Relaxed structures: Ccce AuSn4(010) on I-43d Cu15Si4(100)

2 cells of AuSn4(010) on 1 of Cu15Si4(100), with [10-1] along [001]; the film is strained by +4.1% and +3.8% in the plane and −4.4% along its normal. The learned potential PET-MAD placed the film on the substrate, for up to three pairs of terminations. DFT then relaxed up to 6 Å on each side of the interface, with the rest of the substrate held and the rest of the film rigid, and the same atoms of each slab alone.

The interface (8 Au, 75 Cu, 20 Si and 32 Sn atoms), relaxed in r2SCAN+rVV10:
135
Lattice="9.5915 0 0 0 9.5915 0 0 0 35.84" pbc="T T F"
Si 2.88 1.862 7.08
Cu 1.45 3.809 7.134
Cu 3.342 5.773 7.137
Si 1.917 7.727 7.087
Cu 1.123 0.365 7.438
Cu 3.674 9.225 7.438
Cu 8.742 2.052 7.8
Cu 5.644 7.538 7.803
Cu 7.195 9.588 7.79
Cu 5.163 1.646 7.937
Cu 9.226 7.943 7.939
Cu 6.845 3.504 8.171
Cu 7.543 6.084 8.169
Cu 1.325 5.934 8.447
Cu 3.465 3.65 8.452
Si 9.147 4.331 8.511
Si 5.239 5.258 8.51
Cu 1.258 2.338 9.048
Cu 3.535 7.247 9.046
Si 9.138 0.379 9.378
Cu 3.267 1.063 9.435
Cu 1.529 8.529 9.436
Si 5.248 9.213 9.378
Cu 6.863 1.411 9.737
Cu 7.524 8.176 9.737
Cu 5.193 3.275 10.095
Cu 9.194 6.316 10.094
Cu 7.193 4.795 10.195
Cu 8.816 2.789 10.353
Cu 5.57 6.802 10.352
Cu 1.116 4.441 10.473
Cu 3.68 5.151 10.475
Si 2.826 2.835 10.943
Si 1.969 6.758 10.943
Cu 1.275 0.815 11.03
Cu 3.52 8.774 11.028
Cu 4.852 1.21 11.363
Cu 9.534 8.38 11.363
Cu 8.242 0.831 11.707
Cu 6.146 8.761 11.707
Si 6.783 2.821 11.804
Si 7.604 6.772 11.803
Cu 8.514 4.423 12.186
Cu 5.873 5.169 12.186
Cu 0.839 2.771 12.425
Cu 3.957 6.821 12.425
Cu 2.398 4.796 12.546
Cu 4.423 3.237 12.668
Cu 0.373 6.355 12.668
Cu 2.771 1.321 12.907
Cu 2.025 8.271 12.907
Si 0.402 0.429 13.342
Si 4.379 9.177 13.323
Cu 6.346 1.061 13.404
Cu 7.996 8.55 13.404
Cu 8.401 2.337 13.724
Cu 5.966 7.207 13.8
Cu 6.345 3.677 14.111
Si 0.435 4.377 14.144
Cu 8.023 5.896 14.084
Si 4.382 5.225 14.184
Cu 2.767 3.421 14.522
Cu 2.015 6.134 14.551
Cu 4.41 1.561 14.828
Cu 0.356 8.006 14.775
Cu 2.337 0.037 14.971
Cu 3.897 7.627 15.041
Cu 0.805 2.035 15.121
Cu 8.529 0.333 15.39
Cu 5.853 9.251 15.365
Si 6.75 1.949 15.74
Cu 8.288 3.878 15.663
Si 7.598 7.632 15.732
Cu 6.234 5.568 15.773
Cu 4.773 3.633 16.133
Cu 9.495 5.989 16.102
Cu 1.426 4.049 16.429
Cu 3.463 5.691 16.464
Si 2.838 2.023 16.596
Si 1.928 7.614 16.558
Cu 3.664 9.243 17.045
Cu 1.171 0.359 17.147
Cu 5.563 7.535 17.091
Cu 8.754 1.995 17.206
Cu 5.087 1.587 17.449
Cu 9.241 8.086 17.399
Cu 7.173 0.023 17.455
Cu 6.809 3.593 17.612
Cu 7.586 6.146 17.802
Si 9.162 4.245 17.895
Si 5.25 5.371 18.071
Cu 1.322 5.872 18.12
Cu 3.295 3.937 18.176
Cu 1.31 2.492 18.44
Cu 3.499 7.104 18.466
Sn 5.417 8.872 19.344
Sn 9.122 0.61 19.459
Au 6.604 1.817 19.585
Sn 2.438 9.381 19.693
Sn 8.729 7.301 19.951
Sn 7.312 4.516 20.112
Sn 3.903 2.392 20.176
Sn 0.795 4.075 20.434
Au 1.776 6.693 20.521
Sn 4.264 5.467 20.707
Sn 6.716 1.107 22.329
Sn 5.126 8.077 22.302
Sn 1.459 8.847 22.706
Sn 9.507 2.309 22.809
Sn 7.873 7.13 22.841
Sn 6.138 4.014 22.923
Sn 3.005 2.232 23.007
Sn 1.469 5.696 23.146
Au 3.8 4.63 24.347
Au 8.596 4.627 24.34
Au 3.8 9.423 24.34
Au 8.596 9.426 24.347
Sn 1.399 0.671 25.791
Sn 4.679 2.23 25.779
Sn 7.726 2.223 25.773
Sn 1.405 3.787 25.793
Sn 6.195 5.467 25.791
Sn 2.931 7.018 25.773
Sn 9.474 7.026 25.779
Sn 6.201 8.583 25.793
Sn 6.211 0.157 28.591
Sn 4.105 2.236 28.645
Sn 8.296 2.245 28.643
Sn 6.195 4.329 28.594
Sn 1.416 4.953 28.591
Sn 3.501 7.04 28.643
Sn 8.901 7.032 28.645
Sn 1.399 9.124 28.594
Au 1.406 2.241 28.84
Au 6.201 7.037 28.84

The strained slab of Ccce AuSn4(010) alone (8 Au and 32 Sn atoms), relaxed in r2SCAN+rVV10:
40
Lattice="9.5915 0 0 0 9.5915 0 0 0 22.4" pbc="T T F"
Au 6.245 2.245 6.619
Au 1.449 7.041 6.619
Sn 3.534 2.244 6.825
Sn 8.958 2.247 6.819
Sn 4.161 7.043 6.821
Sn 8.328 7.04 6.825
Sn 1.449 0.161 6.931
Sn 1.452 4.329 6.926
Sn 6.242 4.957 6.931
Sn 6.246 9.125 6.927
Sn 2.974 2.257 9.731
Sn 9.521 2.257 9.725
Sn 4.726 7.052 9.725
Sn 7.769 7.053 9.731
Sn 6.245 0.686 9.751
Sn 6.244 3.82 9.756
Sn 1.449 5.482 9.752
Sn 1.449 8.615 9.756
Au 8.643 4.65 11.209
Au 3.846 4.653 11.216
Au 3.847 9.446 11.209
Au 8.642 9.449 11.216
Sn 7.772 2.246 12.643
Sn 4.725 2.253 12.648
Sn 2.977 7.042 12.643
Sn 9.521 7.049 12.648
Sn 1.446 0.694 12.661
Sn 1.452 3.81 12.663
Sn 6.241 5.49 12.661
Sn 6.247 8.606 12.663
Sn 6.258 0.18 15.46
Sn 4.151 2.259 15.514
Sn 8.343 2.268 15.512
Sn 6.241 4.352 15.463
Sn 1.462 4.976 15.46
Sn 3.547 7.064 15.512
Sn 8.947 7.055 15.514
Sn 1.445 9.147 15.463
Au 1.452 2.264 15.71
Au 6.247 7.06 15.71

The interface (8 Au, 75 Cu, 20 Si and 32 Sn atoms), relaxed in r2SCAN+rVV10:
135
Lattice="9.5915 0 0 0 9.5915 0 0 0 35.84" pbc="T T F"
Cu 0.243 6 7.057
Si 2.892 1.901 7.209
Cu 1.523 3.869 7.2
Cu 3.424 5.871 7.211
Si 1.838 7.703 7.261
Cu 3.636 9.232 7.534
Cu 1.166 0.41 7.659
Cu 7.119 0.099 7.93
Cu 8.754 2.044 7.942
Cu 5.711 7.58 7.927
Cu 9.094 8.127 7.952
Cu 5.13 1.662 8.097
Cu 7.585 6.077 8.178
Cu 6.842 3.484 8.345
Cu 3.552 3.698 8.536
Si 9.187 4.338 8.614
Si 5.287 5.309 8.641
Cu 1.745 5.753 8.911
Cu 1.278 2.455 9.177
Cu 3.595 7.338 9.158
Si 9.121 0.395 9.54
Si 5.215 9.226 9.519
Cu 3.218 1.062 9.56
Cu 1.465 8.458 9.566
Cu 6.818 1.409 9.93
Cu 7.511 8.195 9.857
Cu 9.257 6.401 10.103
Cu 5.21 3.33 10.265
Cu 7.248 4.886 10.303
Cu 8.772 2.782 10.458
Cu 5.576 6.818 10.505
Cu 3.671 5.175 10.595
Cu 0.987 4.431 10.741
Cu 1.275 0.829 11.142
Si 2.822 2.86 11.076
Si 1.987 6.773 11.13
Cu 3.496 8.788 11.173
Cu 4.82 1.223 11.493
Cu 9.526 8.386 11.512
Cu 6.15 8.78 11.845
Cu 8.251 0.844 11.858
Si 7.633 6.776 11.915
Si 6.785 2.833 11.952
Cu 8.514 4.423 12.328
Cu 5.873 5.169 12.328
Cu 0.839 2.771 12.566
Cu 3.957 6.821 12.566
Cu 2.398 4.796 12.688
Cu 4.423 3.237 12.809
Cu 0.373 6.355 12.809
Cu 2.781 1.303 13.02
Cu 2.023 8.286 13.062
Si 0.419 0.456 13.481
Cu 6.367 1.06 13.537
Cu 8.029 8.539 13.531
Si 4.397 9.182 13.471
Cu 5.986 7.246 13.847
Cu 8.39 2.393 13.903
Cu 8.023 5.911 14.239
Cu 6.317 3.684 14.266
Si 0.413 4.375 14.316
Si 4.341 5.213 14.295
Cu 2.757 3.419 14.663
Cu 2.043 6.115 14.727
Cu 0.378 8.036 14.927
Cu 4.437 1.587 14.959
Cu 2.395 0.039 15.077
Cu 3.962 7.58 15.201
Cu 0.813 2.061 15.267
Cu 8.519 0.364 15.473
Cu 5.854 9.251 15.503
Cu 6.083 5.703 15.801
Si 6.753 1.953 15.908
Cu 8.189 3.967 15.876
Si 7.622 7.654 15.878
Cu 9.585 5.974 16.207
Cu 4.781 3.644 16.295
Cu 1.479 4.016 16.649
Si 2.854 2.006 16.726
Cu 3.44 5.701 16.723
Si 1.966 7.651 16.682
Cu 1.103 0.327 17.142
Cu 3.699 9.314 17.123
Cu 8.768 2.005 17.303
Cu 5.59 7.587 17.332
Cu 7.217 9.532 17.539
Cu 9.286 7.972 17.608
Cu 5.14 1.578 17.659
Cu 7.583 6.048 17.73
Cu 6.818 3.482 17.882
Si 9.174 4.313 18.07
Si 5.312 5.329 18.078
Cu 1.369 5.899 18.277
Cu 3.474 3.7 18.442
Cu 1.249 2.391 18.562
Au 3.476 7.401 18.933
Sn 9.044 0.33 19.484
Sn 2.776 0.557 19.732
Sn 5.73 9.088 19.661
Sn 5.56 2.568 20.148
Au 8.476 3.011 20.098
Sn 7.665 5.699 20.32
Sn 1.671 4.246 20.407
Sn 0.971 7.442 20.372
Sn 4.588 5.522 20.686
Sn 3.643 1.242 22.7
Sn 5.395 7.94 22.652
Sn 8.466 9.558 22.73
Sn 0.431 2.999 22.841
Sn 6.971 2.985 22.834
Sn 2.261 7.824 23.009
Sn 8.465 6.484 23.109
Sn 3.647 4.291 23.215
Au 1.26 0.599 24.375
Au 6.053 0.599 24.368
Au 1.257 5.395 24.368
Au 6.056 5.394 24.375
Sn 8.451 1.477 25.807
Sn 2.097 2.993 25.82
Sn 5.213 2.999 25.822
Sn 8.444 4.525 25.802
Sn 3.656 6.273 25.807
Sn 0.417 7.795 25.822
Sn 6.893 7.789 25.82
Sn 3.649 9.32 25.802
Sn 0.959 2.993 28.622
Sn 6.379 3.01 28.619
Sn 1.583 7.805 28.619
Sn 5.754 7.789 28.622
Sn 3.671 0.299 28.671
Sn 8.457 0.903 28.673
Sn 8.466 5.095 28.671
Sn 3.662 5.699 28.673
Au 3.667 3 28.868
Au 8.462 7.795 28.868

The interface (8 Au, 75 Cu, 20 Si and 32 Sn atoms), relaxed in r2SCAN+rVV10:
135
Lattice="9.5915 0 0 0 9.5915 0 0 0 35.84" pbc="T T F"
Cu 4.555 3.641 7.104
Cu 0.238 5.947 7.101
Si 2.956 1.911 7.315
Cu 1.481 3.809 7.271
Cu 3.313 5.778 7.274
Si 1.839 7.678 7.316
Cu 1.18 0.392 7.663
Cu 3.618 9.197 7.661
Cu 8.676 2.021 8.005
Cu 5.705 7.568 8.003
Cu 7.196 9.584 8.011
Cu 5.235 1.523 8.083
Cu 9.157 8.063 8.089
Cu 6.793 3.502 8.304
Cu 7.592 6.091 8.31
Si 9.169 4.313 8.692
Si 5.216 5.278 8.693
Cu 3.137 3.725 9.025
Cu 1.651 5.866 9.024
Cu 1.181 2.31 9.241
Cu 3.613 7.274 9.242
Si 9.158 0.394 9.614
Cu 3.273 1.1 9.636
Cu 1.526 8.492 9.636
Si 5.229 9.197 9.614
Cu 6.831 1.378 9.989
Cu 7.559 8.21 9.993
Cu 5.182 3.272 10.281
Cu 9.201 6.31 10.287
Cu 7.19 4.792 10.37
Cu 8.745 2.787 10.545
Cu 5.643 6.805 10.544
Cu 1.034 4.371 10.774
Cu 3.764 5.217 10.776
Cu 1.294 0.806 11.25
Si 2.809 2.819 11.226
Si 1.986 6.772 11.225
Cu 3.503 8.783 11.249
Cu 4.836 1.218 11.592
Cu 9.552 8.371 11.59
Cu 8.253 0.83 11.938
Cu 6.135 8.762 11.939
Si 6.767 2.826 12.024
Si 7.619 6.767 12.025
Cu 8.514 4.423 12.422
Cu 5.873 5.169 12.422
Cu 0.839 2.771 12.66
Cu 3.957 6.821 12.66
Cu 2.398 4.796 12.782
Cu 4.423 3.237 12.903
Cu 0.373 6.355 12.903
Cu 2.776 1.295 13.14
Cu 2.03 8.293 13.153
Si 0.406 0.434 13.567
Cu 6.375 1.043 13.633
Cu 8.025 8.521 13.611
Si 4.395 9.16 13.569
Cu 8.387 2.386 13.968
Cu 5.983 7.235 13.973
Cu 8.005 5.892 14.334
Cu 6.318 3.665 14.356
Si 0.416 4.368 14.407
Si 4.36 5.211 14.391
Cu 2.761 3.429 14.767
Cu 2.065 6.088 14.831
Cu 4.442 1.574 15.025
Cu 0.368 8.01 15.01
Cu 2.394 0.018 15.184
Cu 0.815 2.04 15.321
Cu 3.965 7.569 15.32
Cu 8.509 0.34 15.553
Cu 5.836 9.243 15.623
Cu 8.188 3.952 15.948
Cu 6.074 5.678 15.949
Si 6.741 1.94 16.029
Si 7.609 7.642 15.975
Cu 9.585 5.948 16.294
Cu 4.791 3.61 16.365
Cu 1.459 3.994 16.742
Si 2.856 1.97 16.778
Si 1.952 7.628 16.752
Cu 3.474 5.719 16.858
Cu 1.074 0.311 17.225
Cu 3.646 9.276 17.269
Cu 8.757 1.985 17.361
Cu 5.507 7.607 17.449
Cu 7.242 9.545 17.631
Cu 9.297 7.943 17.691
Cu 5.143 1.548 17.799
Cu 7.562 6.064 17.841
Cu 6.856 3.489 17.987
Si 9.144 4.306 18.142
Si 5.309 5.29 18.258
Cu 3.424 3.73 18.423
Cu 1.397 5.94 18.387
Au 1.166 2.407 18.948
Sn 3.385 7.476 19.413
Sn 9.352 0.081 19.686
Sn 3.322 0.952 19.848
Au 6.11 6.954 20
Sn 6.387 0.191 20.085
Sn 8.926 6.527 20.095
Sn 5.366 3.409 20.256
Sn 2.12 4.612 20.538
Sn 8.46 3.211 20.613
Sn 1.099 9.561 22.603
Sn 2.957 6.588 22.726
Sn 6.012 7.969 22.669
Sn 4.18 1.687 22.796
Sn 5.954 4.929 22.823
Sn 7.278 1.539 22.946
Sn 1.143 3.08 22.928
Sn 9.482 6.49 23.023
Au 3.588 4.113 24.302
Au 8.383 4.116 24.309
Au 3.588 8.912 24.309
Au 8.384 8.909 24.302
Sn 2.718 1.709 25.736
Sn 9.262 1.716 25.741
Sn 4.466 6.512 25.741
Sn 7.514 6.505 25.736
Sn 5.983 0.157 25.754
Sn 5.989 3.273 25.756
Sn 1.187 4.953 25.754
Sn 1.193 8.069 25.756
Sn 3.288 1.731 28.606
Sn 8.688 1.722 28.608
Sn 1.187 3.815 28.557
Sn 5.999 4.439 28.554
Sn 3.893 6.518 28.608
Sn 8.084 6.527 28.606
Sn 5.982 8.611 28.557
Sn 1.203 9.235 28.554
Au 5.989 1.727 28.803
Au 1.193 6.523 28.803
